Relaxed structures: amorphous Hf80Mg20 oxide

A learned potential made each cell by melting and quenching, and DFT then relaxed it at 0 K.

A cell of the glass, with its volume free (Hf28Mg7O63), relaxed in r2SCAN+rVV10:
98
Lattice="10.6677 0 0 0 10.6677 0 0 0 10.6677" pbc="T T T"
O 3.586 9.12 0.113
O 7.122 5.612 0.228
Hf 0.279 2.854 0.394
O 4.186 6.028 0.408
O 1.049 6.41 0.379
O 7.024 2.382 0.523
O 8.254 9.928 0.726
O 5.289 0.64 0.802
O 9.466 4.053 1.117
Hf 5.814 6.879 1.129
O 10.032 1.204 1.179
Mg 3.258 2.386 1.286
O 2.648 0.49 1.404
O 1.774 3.74 1.525
Mg 10.119 6.978 1.507
Hf 2.495 5.937 1.6
O 5.598 8.801 1.625
Hf 3.819 9.679 2.147
Hf 6.27 1.688 2.289
O 10.643 8.717 2.404
Hf 9.28 10.293 2.407
O 3.069 7.746 2.731
O 4.549 2.638 2.817
O 6.25 6.167 2.928
O 7.043 3.441 3.038
Mg 8.877 4.078 3.01
O 9.174 6.046 3.111
O 7.753 0.717 3.244
O 3.721 5.155 3.154
O 1.218 5.94 3.183
O 8.053 8.743 3.323
O 5.161 0.133 3.417
Mg 1.416 3.893 3.47
O 10.665 0.259 3.928
Hf 5.498 4.431 3.88
O 2.71 10.117 3.89
Hf 1.038 9.16 4.028
Mg 3.678 1.241 4.204
Hf 7.714 6.86 4.212
O 10.299 3.904 4.307
O 2.037 2.374 4.428
Hf 6.764 9.935 4.389
Hf 3.113 6.578 4.584
Hf 10.645 5.769 4.967
O 6.245 8.084 5.074
O 1.331 7.476 5.248
O 2.036 4.975 5.332
O 7.058 5.135 5.315
O 4.933 3.188 5.427
O 9.332 7.335 5.391
O 4.675 5.81 5.579
Hf 0.797 1.155 5.654
O 8.3 10.277 5.685
O 5.947 0.027 6.126
Hf 2.965 3.403 6.123
O 3.614 8.088 6.112
O 0.605 9.754 6.07
O 3.061 1.119 6.184
O 9.803 1.673 6.557
Hf 5.478 7.503 6.833
Hf 9.293 8.868 6.778
O 10.51 5.195 6.91
Hf 6.087 4.03 7
O 7.848 3.002 7.054
Hf 7.593 0.935 7.173
O 1.326 2.763 7.168
Hf 1.862 8.236 7.232
Hf 4.317 0.12 7.365
O 7.619 7.882 7.478
O 5.578 1.892 7.641
Hf 9.961 3.423 7.648
O 3.845 4.045 7.804
O 10.597 7.827 7.887
O 5.91 5.935 8.056
O 2.444 9.897 8.111
O 9.007 10.368 8.111
O 5.087 9.003 8.179
O 2.153 6.701 8.441
O 8.832 4.98 8.794
Mg 2.407 3.191 8.963
O 6.344 3.784 9.119
Hf 0.327 6.19 9.132
O 6.904 0.396 9.198
Hf 7.795 6.761 9.153
O 4.11 0.591 9.305
O 0.65 4.141 9.37
Mg 4.651 4.96 9.445
O 9.361 2.374 9.497
Hf 5.533 2.02 9.746
Hf 9.239 0.251 10.042
O 1.619 1.768 10
O 6.493 7.901 10.136
O 0.283 9.938 10.101
Hf 2.166 10.489 10.108
O 9.416 7.127 10.222
Hf 5.537 9.657 10.19
O 3.984 3.218 10.33
Hf 8.031 3.901 10.378

A cell of the glass, with its volume free (Hf28Mg7O63), relaxed in r2SCAN+rVV10:
98
Lattice="10.3797 0 0 0 10.3797 0 0 0 10.3797" pbc="T T T"
O 9.44 1.787 0.093
O 3.292 2.478 0.078
Hf 1.696 1.22 0.268
O 9.634 4.415 0.349
Mg 8.752 6.232 0.502
Hf 5.401 2.511 0.554
Mg 3.868 6.022 0.613
O 6.155 9.09 0.626
O 0.171 6.923 0.797
Hf 8.196 0.296 0.932
O 2.043 5.022 0.998
O 4.771 4.319 1.22
O 7.17 3.424 1.444
Mg 4.196 10.021 1.635
O 1.103 2.536 1.801
O 8.839 8.917 1.816
Mg 2.956 3.51 1.852
O 2.069 0.007 2
Hf 9.334 3.081 1.976
O 5.245 6.71 2.01
Hf 0.578 8.704 1.958
O 4.92 1.458 2.178
O 7.772 6.364 2.151
O 2.313 7.621 2.349
O 9.603 1.021 2.437
Hf 6.727 8.231 2.353
Hf 6.218 4.954 2.512
O 7.098 0.159 2.673
Hf 1.229 5.811 2.72
O 9.796 4.756 3.022
O 3.246 5.354 3.148
O 4.942 8.914 3.144
O 10.33 7.265 3.359
Hf 1.368 1.192 3.513
O 2.833 2.652 3.687
O 8.039 2.791 3.729
Mg 8.866 10.04 3.707
Hf 6.251 1.664 3.792
Hf 3.842 7.342 3.761
O 5.412 3.684 4.028
O 0.424 9.623 3.967
Hf 8.817 6.231 4.204
O 6.784 5.889 4.275
O 7.76 8.312 4.283
O 1.362 5.122 4.717
O 0.208 2.088 4.864
Hf 3.297 4.183 4.867
O 2.423 7.825 5.009
O 5.313 0.496 5.071
O 7.906 0.596 5.174
O 2.413 0.541 5.266
O 4.401 5.998 5.258
Hf 8.758 2.494 5.653
O 8.585 4.672 5.653
Hf 6.3 4.685 5.803
Hf 0.862 8.613 5.837
Hf 6.781 9.342 5.774
O 9.954 6.928 5.947
O 4.955 8.428 6.004
O 6.747 2.699 6.222
O 2.141 3.544 6.496
Hf 3.997 10.312 6.475
O 4.485 4.066 6.642
Hf 0.614 5.062 6.59
O 0.05 10.379 6.551
Hf 1.361 1.644 6.679
O 10.181 3.179 7.031
O 6.189 6.065 7.238
Hf 4.192 6.675 7.242
O 2.497 9.124 7.187
O 7.783 8.578 7.303
O 2.159 6.045 7.517
O 5.912 0.01 7.619
O 3.319 1.535 7.552
O 8.659 1.428 7.846
Mg 8.954 7.093 7.778
Hf 6.722 1.842 8.124
O 0.287 8.303 8.128
Hf 3.399 3.547 8.329
O 9.91 5.506 8.376
Hf 9.845 10.133 8.504
O 4.557 8.154 8.643
O 0.934 1.216 8.691
O 7.697 3.726 8.677
O 5.294 3.017 8.943
Hf 9.582 3.26 9.017
O 1.427 3.827 9.037
Mg 6.337 5.126 8.96
O 4.281 5.38 9.017
Hf 6.509 8.606 9.066
Hf 2.367 8.847 9.166
O 7.41 6.819 9.512
O 8.303 9.567 9.617
Hf 1.121 5.756 9.741
O 2.55 7.159 10.03
O 6.743 1.231 10.137
O 3.3 10.241 10.19
O 0.688 9.675 10.331

A cell of the glass, with its volume free (Hf28Mg7O63), relaxed in r2SCAN+rVV10:
98
Lattice="10.4962 0 0 0 10.4962 0 0 0 10.4962" pbc="T T T"
O 1.479 0.712 0.202
Hf 6.922 4.003 0.251
Hf 2.334 6.613 0.522
Hf 2.236 2.725 0.753
O 8.685 4.477 0.811
O 6.914 8.089 0.869
Hf 10.035 0.853 0.971
O 0.228 2.885 1.1
O 0.485 5.672 1.064
Mg 10.131 7.493 1.13
O 3.032 4.705 1.218
O 5.691 5.291 1.215
O 4.041 7.686 1.213
O 5.867 2.585 1.361
O 5.362 0.045 1.592
O 9.778 9.364 1.789
O 1.489 7.708 2.149
O 8.441 1.423 2.177
Mg 9.835 4.829 2.537
O 3.16 2.567 2.634
Hf 4.563 4.281 2.71
Hf 4.311 9.079 2.666
O 2.601 10.108 2.739
O 9.168 6.717 2.847
Hf 7.584 8.002 2.752
O 0.546 0.941 2.883
Hf 6.487 1.219 2.889
Hf 0.752 9.362 3.22
O 5.697 7.784 3.367
O 7.258 9.832 3.397
Mg 2.009 6.526 3.65
O 8.665 3.622 3.684
O 6.06 5.374 3.861
Hf 9.455 1.796 4.045
O 5.671 2.908 3.98
Hf 2.521 1.245 4.057
O 3.415 5.162 4.07
O 4.708 0.427 4.195
O 0.578 5.261 4.172
O 3.414 7.983 4.338
O 7.478 1.321 4.725
O 0.717 7.932 4.675
O 9.678 10.241 4.726
O 8.028 7.791 4.774
O 0.836 2.317 4.87
Mg 1.958 4.016 4.956
Hf 7.171 4.176 4.978
Hf 9.706 6.654 5.086
Hf 5.247 6.86 5.158
O 1.767 10.19 5.235
Hf 7.704 9.721 5.479
O 3.338 2.387 5.628
Hf 5.305 1.664 5.775
O 8.949 4.873 5.88
Hf 2.329 8.277 6.077
O 5.921 8.569 6.088
O 6.431 5.666 6.416
Hf 0.184 0.263 6.525
O 9.372 1.976 6.451
O 6.616 3.022 6.559
O 3.771 6.76 6.56
O 6.538 0.341 6.79
O 1.273 6.651 6.792
O 1.589 4.022 6.938
O 9.147 7.409 6.935
Hf 10.063 3.784 7.105
O 8.853 10.144 7.238
O 3.348 9.212 7.511
O 4.43 1.169 7.614
O 0.83 9.109 7.56
O 4.077 4.134 7.832
Mg 7.575 6.594 7.843
O 1.468 1.058 7.894
Hf 2.901 2.504 7.906
Mg 5.956 4.254 7.865
Hf 2.776 5.633 7.877
Hf 5.309 9.542 7.874
Hf 8.048 1.323 8.26
O 9.595 5.327 8.399
Hf 0.02 7.365 8.421
O 9.299 2.895 8.814
O 6.327 7.976 8.76
Hf 2.178 9.949 9.178
O 6.623 0.027 9.254
O 6.567 2.585 9.293
O 6.631 5.411 9.297
O 1.308 5.925 9.294
O 1.592 3.44 9.425
O 3.784 6.489 9.453
O 4.127 9.965 9.736
O 9 0.385 9.84
O 3.663 2.172 9.912
O 9.212 7.688 9.857
Mg 7.864 9.083 9.894
O 1.446 8.301 9.986
Hf 10.364 4.419 10.081
Hf 5.284 1.098 10.317
Hf 5.546 6.921 10.392

A cell of the glass, with its volume free (Hf28Mg7O63), relaxed in r2SCAN+rVV10:
98
Lattice="10.7936 0 0 0 10.7936 0 0 0 10.7936" pbc="T T T"
Mg 9.186 5.49 0.19
O 5.274 8.174 0.213
O 2.541 9.759 0.2
Mg 6.607 9.726 0.561
Hf 7.295 2.351 0.659
O 1.97 4.549 0.672
O 2.698 7.177 0.711
O 5.92 0.852 0.805
Hf 9.752 0.108 0.983
O 7.865 4.262 0.978
Hf 2.123 0.877 1.068
O 0.696 2.415 1.242
Hf 3.824 8.783 1.436
O 0.324 7.804 1.57
Mg 3.78 4.303 1.733
O 10.378 5.271 1.774
O 8.249 9.77 1.794
O 3.412 2.345 1.98
Mg 1.457 6.008 2.055
O 0.631 10.64 2.071
O 8.955 1.754 2.22
O 8.153 6.658 2.254
O 5.526 9.608 2.332
Hf 10.289 3.454 2.491
O 3.257 10.621 2.51
O 6.454 2.723 2.607
O 5.197 5.406 2.62
Hf 5.021 1.063 2.666
Hf 7.149 5.05 2.811
Hf 9.898 7.335 3.048
O 3.111 8.036 3.189
O 2.757 5.09 3.441
O 8.674 3.878 3.694
Hf 7.041 9.384 3.686
Mg 2.529 2.796 3.772
O 6.382 0.498 4.016
O 0.673 3.478 4.042
Hf 4.236 6.606 3.983
Hf 1.882 9.956 3.99
Hf 7.917 1.828 4.09
O 0.335 6.226 4.084
O 5.941 7.606 4.256
O 0.187 8.946 4.252
O 4.227 1.931 4.373
O 8.691 10.748 4.435
O 8.619 8.134 4.478
O 1.568 1.036 4.577
O 7.257 5.497 4.903
O 9.491 2.261 5.449
Hf 1.532 5.279 5.357
O 7.014 2.928 5.596
Hf 9.69 9.635 5.648
O 3.32 6.422 5.744
O 2.648 9.289 5.675
O 2.413 3.401 5.825
Hf 8.725 4.274 5.808
O 6.705 9.316 5.751
Hf 0.593 2.213 6.014
Hf 7.389 7.243 5.975
Hf 3.926 2.055 6.279
O 0.01 4.305 6.48
O 9.058 6.165 6.613
O 0.069 0.086 6.714
O 1.105 6.653 6.945
O 5.453 0.954 7.079
Hf 2.737 7.962 7.119
O 8.661 8.86 7.199
O 2.591 1.054 7.285
O 4.805 3.406 7.536
Hf 6.626 10.175 7.496
Hf 6.741 2.562 7.561
O 8.385 3.714 7.75
O 6.528 6.85 7.701
O 7.922 0.944 7.827
O 4.724 9.125 7.814
O 0.373 2.174 8.154
Hf 10.372 5.742 8.158
Hf 1.227 0.209 8.359
O 1.604 9.026 8.514
O 3.7 6.862 8.628
Mg 9.288 2.189 8.722
O 2.451 4.079 8.9
Hf 5.447 7.781 9.024
Mg 8.775 8.514 9.12
O 9.113 6.654 9.415
O 6.974 9.297 9.365
Hf 4.296 3.137 9.478
O 6.302 2.719 9.646
O 0.947 6.614 9.584
O 10.288 4.207 9.659
Hf 2.758 5.755 10.031
Hf 1.078 3.065 10.057
O 0.671 0.807 10.25
O 2.96 1.83 10.168
O 10.075 9.397 10.312
O 8.795 1.428 10.488
O 4.482 4.699 10.635
Hf 1.015 8.386 10.56

A cell of the glass, with its volume free (Hf28Mg7O63), relaxed in r2SCAN+rVV10:
98
Lattice="10.5804 0 0 0 10.5804 0 0 0 10.5804" pbc="T T T"
O 6.968 2.939 0.067
O 1.461 1.674 0.195
Mg 1.065 7.782 0.324
Hf 8.377 9.379 0.363
O 4.033 0.492 0.572
O 9.908 3.262 0.591
O 4.112 3.247 0.75
O 1.643 4.571 0.653
Mg 10.161 5.377 0.747
O 5.63 5.721 0.711
Hf 4.464 9.075 0.697
Hf 3.62 5.305 0.785
O 8.168 5.331 0.87
O 2.886 7.271 0.987
Hf 1.942 0.056 1.491
Hf 1.115 3.032 1.823
Mg 8.161 3.486 1.753
O 0.717 9.079 1.789
O 8.406 7.86 1.864
Hf 4.951 1.864 1.997
O 5.478 7.958 2.022
O 8.704 10.31 2.128
Hf 6.922 6.502 2.211
O 0.305 6.629 2.211
O 3.25 9.24 2.499
O 0.455 1.17 2.592
O 3.041 1.34 2.631
O 6.897 2.215 2.731
O 5.714 10.541 2.657
O 3.356 5.461 2.773
O 9.964 3.735 3.004
Hf 2.238 7.353 2.967
Hf 9.914 8.581 3.135
O 7.068 4.79 3.232
Hf 7.527 0.385 3.583
O 1.792 3.241 3.729
O 4.653 2.927 3.787
Mg 10.248 5.508 3.795
Hf 4.953 8.846 3.872
O 6.561 7.417 4.194
Hf 10.409 2.152 4.316
O 3.701 7.337 4.425
O 1.042 8.413 4.37
O 1.43 5.887 4.529
O 9.272 7.083 4.495
Hf 3.102 1.65 4.626
O 8.41 1.931 4.646
Hf 6.645 3.382 4.593
O 9.002 9.732 4.557
Hf 3.298 5.023 4.751
O 4.053 10.414 4.878
O 6.516 9.856 5.081
O 1.257 1.151 5.377
Hf 7.888 8.253 5.399
O 5.217 4.643 5.804
O 2.976 3.357 5.905
O 7.903 4.397 5.894
O 5.834 1.934 6.007
O 0.109 3.327 5.952
Hf 1.134 7.258 6.075
O 2.808 5.995 6.588
Hf 5.146 0.062 6.65
O 3.38 1.195 6.843
Mg 6.667 5.533 6.92
O 10.414 5.938 7.017
O 5.059 8.577 6.979
Hf 1.561 2.368 7.121
Hf 9.358 4.148 7.218
O 7.711 7.46 7.189
O 10.344 8.498 7.194
Hf 4.599 3.058 7.272
O 2.275 8.333 7.52
O 6.871 10.342 7.898
Hf 3.86 7.036 7.963
O 8.678 2.448 8.216
O 0.708 0.877 8.253
O 6.229 3.711 8.29
O 2.914 3.204 8.499
O 0.377 3.496 8.507
O 5.765 6.326 8.451
Hf 9.445 7.156 8.516
Hf 1.018 9.535 8.52
O 5.045 1.439 8.612
O 8.406 5.307 8.622
Hf 6.377 8.491 8.654
Hf 7.03 1.641 9.051
Mg 1.599 4.841 9.204
O 3.252 5.805 9.394
O 4.493 8.354 9.453
Hf 10.16 1.988 9.689
O 0.278 6.342 9.743
O 7.885 7.69 9.769
O 10.126 8.866 9.777
Mg 3.467 1.931 9.913
Hf 6.839 4.902 9.884
O 8.654 0.677 10.071
O 2.1 9.529 10.219
O 6.431 9.655 10.504
